Relaxed structures: Fd-3m MgAl2O4(100) on Pm-3m PbTiO3(100)

1 cell of MgAl2O4(100) on 2 of PbTiO3(100), with [01-1] along [011]; the film is strained by −2.5% and −2.5% in the plane and +2.8% along its normal. The learned potential PET-MAD placed the film on the substrate, for up to three pairs of terminations. DFT then relaxed up to 6 Å on each side of the interface, with the rest of the substrate held and the rest of the film rigid, and the same atoms of each slab alone.

The interface (18 Al, 9 Mg, 66 O, 10 Pb and 10 Ti atoms), relaxed in r2SCAN+rVV10:
113
Lattice="3.9296 3.9296 0 -3.9296 3.9296 0 0 0 51.84" pbc="T T F"
O 1.829 1.958 6.642
O 1.829 5.888 6.642
Pb -3.491 3.977 6.657
Pb 0.438 3.977 6.657
Ti -1.837 1.986 8.516
O -2.087 3.921 8.525
O 1.842 3.921 8.525
Ti -1.837 5.916 8.516
O -0.039 1.934 8.563
O -0.039 5.864 8.563
O 1.879 1.951 10.539
O 1.879 5.88 10.539
Pb -3.72 3.962 10.571
Pb 0.21 3.962 10.571
Ti -1.965 1.965 12.499
O 0 1.965 12.499
Ti 1.965 1.965 12.499
O -1.965 3.93 12.499
O 1.965 3.93 12.499
O 0 5.894 12.499
Pb 0 0 14.464
O -1.965 1.965 14.464
O 1.965 1.965 14.464
Pb 0 3.93 14.464
Ti -1.965 1.965 16.429
O 0 1.965 16.429
Ti 1.965 1.965 16.429
O -1.965 3.93 16.429
O 1.965 3.93 16.429
O 0 5.894 16.429
Pb 0 0 18.393
O -1.965 1.965 18.393
O 1.965 1.965 18.393
Pb 0 3.93 18.393
O 1.921 3.963 20.293
Ti -1.913 5.832 20.334
Ti 2.035 5.82 20.341
O -0.033 5.95 20.344
O -0.028 2.014 20.356
O -2.003 3.966 20.374
O 1.945 2.116 22.334
O 1.853 5.874 22.336
Pb 0.127 3.859 22.356
Pb 0.113 7.656 22.351
O -1.775 3.997 24.064
Ti -2.038 5.752 24.224
Ti 2.084 5.739 24.272
O 0.001 1.798 24.371
O 1.705 3.986 24.367
O -0.07 6.239 24.36
O -2.191 2.331 26.12
Al 0.017 6.322 26.126
O -1.619 5.66 26.315
Mg -1.195 3.633 27.041
O -0.116 6.651 27.965
Al 1.86 2.479 28.092
O 1.985 4.295 28.097
O -0.033 2.443 28.226
Al -0.189 0.591 28.415
O -2.197 4.544 28.452
Mg 0.957 5.506 29.169
O 1.778 2.468 30.129
O -0.034 0.724 30.226
Al -0.072 2.611 30.296
Al -2.049 4.543 30.31
O -1.961 2.663 30.433
O -0.155 4.476 30.41
Mg 2.822 3.53 31.338
O -0.164 2.678 32.227
O -1.958 4.465 32.226
Al -2.043 2.589 32.368
Al -0.078 4.553 32.369
O 1.802 4.644 32.511
O 0.007 6.43 32.511
Mg 0.903 1.605 33.403
O -2.133 2.503 34.297
O 0.009 4.638 34.298
Al 1.885 4.553 34.44
Al -0.08 6.517 34.44
O -0.168 0.538 34.582
O 1.973 2.674 34.581
Mg -1.063 3.57 35.476
O 1.972 4.465 36.368
O -0.164 6.608 36.369
Al -0.078 0.624 36.511
Al 1.886 2.589 36.51
O 0.007 2.5 36.653
O -2.127 4.644 36.654
Mg 0.903 5.535 37.545
O 0.009 0.709 38.441
O 1.797 2.503 38.439
Al -0.08 2.588 38.582
Al -2.044 4.553 38.582
O -1.956 2.674 38.723
O -0.168 4.468 38.724
Mg 2.822 3.609 39.611
O -0.163 2.672 40.521
O -1.966 4.465 40.505
Al -2.018 2.586 40.641
Al -0.083 4.562 40.646
O 0.045 6.492 40.729
O 1.784 4.677 40.828
Mg 0.8 1.498 41.715
O -0.087 4.71 42.498
Al -0.107 6.601 42.541
O -2.194 2.532 42.801
O 1.992 2.576 42.818
O -0.331 0.495 42.941
Al 1.751 4.553 42.898
Mg -1.003 3.784 43.99
Al 1.591 2.376 44.565
O 0.968 3.95 44.631
O -1.939 4.854 45.218

The strained slab of Fd-3m MgAl2O4(100) alone (18 Al, 9 Mg and 36 O atoms), relaxed in r2SCAN+rVV10:
63
Lattice="3.9296 3.9296 0 -3.9296 3.9296 0 0 0 33.6" pbc="T T F"
O -2.368 2.697 7.051
O -1.469 5.619 7.643
Al 0.1 6.247 7.683
Mg -1.29 3.631 8.264
O 2.007 4.298 9.328
Al 1.873 2.453 9.369
O -0.079 6.623 9.445
O -0.038 2.442 9.486
Al -0.172 0.594 9.731
O -2.21 4.544 9.771
Mg 1.001 5.434 10.543
O 1.754 2.484 11.443
O -0.058 0.743 11.544
Al -0.085 2.614 11.623
Al -2.06 4.549 11.624
O -0.169 4.472 11.748
O -1.967 2.666 11.766
Mg 2.819 3.524 12.66
O -0.171 2.678 13.553
O -1.965 4.465 13.552
Al -2.051 2.588 13.694
Al -0.086 4.553 13.695
O 1.795 4.643 13.837
O -0.001 6.429 13.837
Mg 0.895 1.605 14.729
O -2.141 2.503 15.623
O 0.002 4.638 15.625
Al 1.878 4.552 15.766
Al -0.088 6.517 15.766
O -0.176 0.538 15.908
O 1.966 2.673 15.907
Mg -1.07 3.57 16.802
O 1.964 4.465 17.694
O -0.171 6.607 17.695
Al -0.086 0.624 17.837
Al 1.879 2.589 17.836
O -0.001 2.5 17.98
O -2.135 4.643 17.98
Mg 0.895 5.535 18.872
O 0.001 0.708 19.767
O 1.789 2.503 19.765
Al -0.088 2.587 19.909
Al -2.052 4.552 19.908
O -1.964 2.673 20.049
O -0.176 4.467 20.05
Mg 2.814 3.609 20.938
O -0.171 2.671 21.847
O -1.973 4.465 21.832
Al -2.026 2.586 21.967
Al -0.091 4.562 21.973
O 0.037 6.491 22.055
O 1.776 4.677 22.154
Mg 0.792 1.498 23.041
O -0.095 4.709 23.824
Al -0.115 6.6 23.867
O -2.202 2.532 24.127
O 1.984 2.576 24.145
Al 1.744 4.552 24.224
O -0.339 0.495 24.267
Mg -1.011 3.784 25.316
Al 1.584 2.375 25.891
O 0.96 3.95 25.957
O -1.947 4.853 26.544

The interface (18 Al, 9 Mg, 66 O, 10 Pb and 10 Ti atoms), relaxed in r2SCAN+rVV10:
113
Lattice="3.9296 3.9296 0 -3.9296 3.9296 0 0 0 51.84" pbc="T T F"
O 0.057 2.022 6.535
O -1.902 3.98 6.539
O 2.028 3.98 6.539
O 0.057 5.951 6.535
Ti 1.885 1.895 6.679
Ti 1.885 5.824 6.679
Pb -0.122 3.829 8.371
Pb 3.807 3.829 8.371
O -1.912 2.011 8.504
O -1.912 5.941 8.504
Ti 1.895 1.903 10.524
O 0.043 2.012 10.502
O -1.908 3.965 10.504
O 2.021 3.965 10.504
Ti 1.895 5.833 10.524
O 0.042 5.941 10.502
Pb 0 0 12.444
O -1.965 1.965 12.444
O 1.965 1.965 12.444
Pb 0 3.93 12.444
Ti -1.965 1.965 14.409
O 0 1.965 14.409
Ti 1.965 1.965 14.409
O -1.965 3.93 14.409
O 1.965 3.93 14.409
O 0 5.894 14.409
Pb 0 0 16.374
O -1.965 1.965 16.374
O 1.965 1.965 16.374
Pb 0 3.93 16.374
Ti -1.965 1.965 18.339
O 0 1.965 18.339
Ti 1.965 1.965 18.339
O -1.965 3.93 18.339
O 1.965 3.93 18.339
O 0 5.894 18.339
Pb 0.041 0.139 20.273
Pb 0.067 4.099 20.3
O -1.942 5.819 20.315
O 1.891 5.838 20.294
O -0.009 1.889 22.178
O 1.937 3.864 22.204
Ti -1.899 2.093 22.301
Ti 1.979 2.051 22.256
O -2.018 3.91 22.31
O -0.04 5.783 22.36
Pb -0.04 0.238 24.154
Pb 0.215 4.261 24.218
O 2.046 5.673 24.158
O 1.752 1.996 24.362
Al -1.864 5.609 26.113
O -0.157 5.689 26.052
O 0.594 0.791 26.462
Mg 0.944 6.694 27.199
O 0.21 3.457 28.142
O -1.895 5.819 28.08
Al 0.115 1.61 28.209
O 2.134 5.505 28.318
Al 1.973 3.659 28.535
O -0.045 7.617 28.6
Mg -0.826 4.653 29.255
O -0.006 1.632 30.239
O 2.107 3.814 30.346
Al 2.073 5.694 30.41
Al 0.099 7.625 30.431
O -1.934 3.629 30.525
O 0.185 5.739 30.548
Mg 1.041 2.683 31.455
O 1.986 5.761 32.342
O 0.192 7.548 32.341
Al -1.859 3.707 32.483
Al 0.106 5.672 32.482
O 0.022 3.797 32.626
O -1.773 5.583 32.626
Mg 3.052 4.688 33.518
O -1.771 3.792 34.413
O 0.016 5.586 34.412
Al 0.105 3.706 34.554
Al -1.86 5.671 34.555
O 0.193 1.827 34.696
O 1.981 3.621 34.696
Mg 1.087 6.653 35.591
O 0.192 3.618 36.483
O -1.944 5.761 36.484
Al 0.106 1.742 36.625
Al 2.071 3.707 36.626
O 2.156 5.583 36.768
O 0.022 7.727 36.768
Mg -0.877 4.688 37.66
O 0.016 1.657 38.554
O 2.159 3.792 38.555
Al 2.069 5.671 38.697
Al 0.105 7.636 38.697
O -1.949 3.621 38.839
O 0.193 5.757 38.838
Mg 1.042 2.763 39.726
O 1.987 5.755 40.636
O 0.184 7.549 40.62
Al -1.863 3.716 40.761
O -1.735 5.645 40.843
Al 0.131 5.669 40.755
O 0.004 3.831 40.943
Mg 2.949 4.581 41.83
O -1.867 3.863 42.613
Al -1.887 5.754 42.655
O 0.212 1.73 42.933
O -0.045 5.615 42.916
Al -0.029 3.706 43.013
O 1.818 3.578 43.056
Mg -2.783 2.938 44.105
Al -0.189 1.529 44.68
O -0.813 3.103 44.746
O -3.719 4.007 45.333
